Relaxed crystal structures

Hf8O15 (P1), no spin, relaxed in r2SCAN:
{"group": "P1", "cell": {"a": 7.378, "b": 6.706, "c": 7.28, "alpha": 63.71, "beta": 65.31, "gamma": 62.02}, "sites": [["Hf", "1a", 0.9861, 0.2219, 0.0536], ["Hf", "1a", 0.4861, 0.7254, 0.5522], ["Hf", "1a", 0.0144, 0.7797, 0.9409], ["Hf", "1a", 0.5116, 0.2788, 0.4444], ["Hf", "1a", 0.5537, 0.7379, 0.9864], ["Hf", "1a", 0.0574, 0.2351, 0.4843], ["Hf", "1a", 0.4448, 0.2657, 0.009], ["Hf", "1a", 0.9455, 0.7628, 0.508], ["O", "1a", 0.3025, 0.038, 0.0333], ["O", "1a", 0.8033, 0.5394, 0.5319], ["O", "1a", 0.6965, 0.9653, 0.961], ["O", "1a", 0.1987, 0.4636, 0.4586], ["O", "1a", 0.5355, 0.6295, 0.2989], ["O", "1a", 0.0339, 0.1264, 0.8011], ["O", "1a", 0.4584, 0.3805, 0.6956], ["O", "1a", 0.9662, 0.8748, 0.1928], ["O", "1a", 0.8942, 0.5861, 0.8602], ["O", "1a", 0.6012, 0.9191, 0.6286], ["O", "1a", 0.1061, 0.4149, 0.1352], ["O", "1a", 0.8634, 0.1562, 0.3922], ["O", "1a", 0.3629, 0.6596, 0.893], ["O", "1a", 0.1406, 0.8466, 0.5979], ["O", "1a", 0.6331, 0.3387, 0.1075]]}

HfO2 (P42/mnm), no spin, relaxed in r2SCAN:
{"group": "P4_2/mnm", "cell": {"a": 4.838, "c": 3.22}, "sites": [["Hf", "2a", 0, 0, 0], ["O", "4f", 0.3051, 0.3051, 0]]}

Hf12O23 (Pmm2), no spin, relaxed in r2SCAN:
{"group": "Pmm2", "cell": {"a": 6.831, "b": 9.673, "c": 6.819}, "sites": [["Hf", "1a", 0, 0, 0.0105], ["Hf", "2g", 0, 0.3332, 0.004], ["Hf", "1c", 0.5, 0, 0.4977], ["Hf", "2h", 0.5, 0.3334, 0.4997], ["Hf", "2g", 0, 0.1665, 0.5013], ["Hf", "1b", 0, 0.5, 0.5049], ["Hf", "2h", 0.5, 0.1663, -0.0006], ["Hf", "1d", 0.5, 0.5, 0], ["O", "2g", 0, 0.3346, 0.3077], ["O", "1a", 0, 0, 0.6915], ["O", "2g", 0, 0.3327, 0.6981], ["O", "1c", 0.5, 0, 0.8043], ["O", "2h", 0.5, 0.3329, 0.8055], ["O", "1c", 0.5, 0, 0.194], ["O", "2h", 0.5, 0.3332, 0.1947], ["O", "4i", 0.3044, 0.1671, 0.5], ["O", "2f", 0.3053, 0.5, 0.5016], ["O", "4i", 0.1943, 0.1652, 0.004], ["O", "2f", 0.1949, 0.5, 0.0016]]}
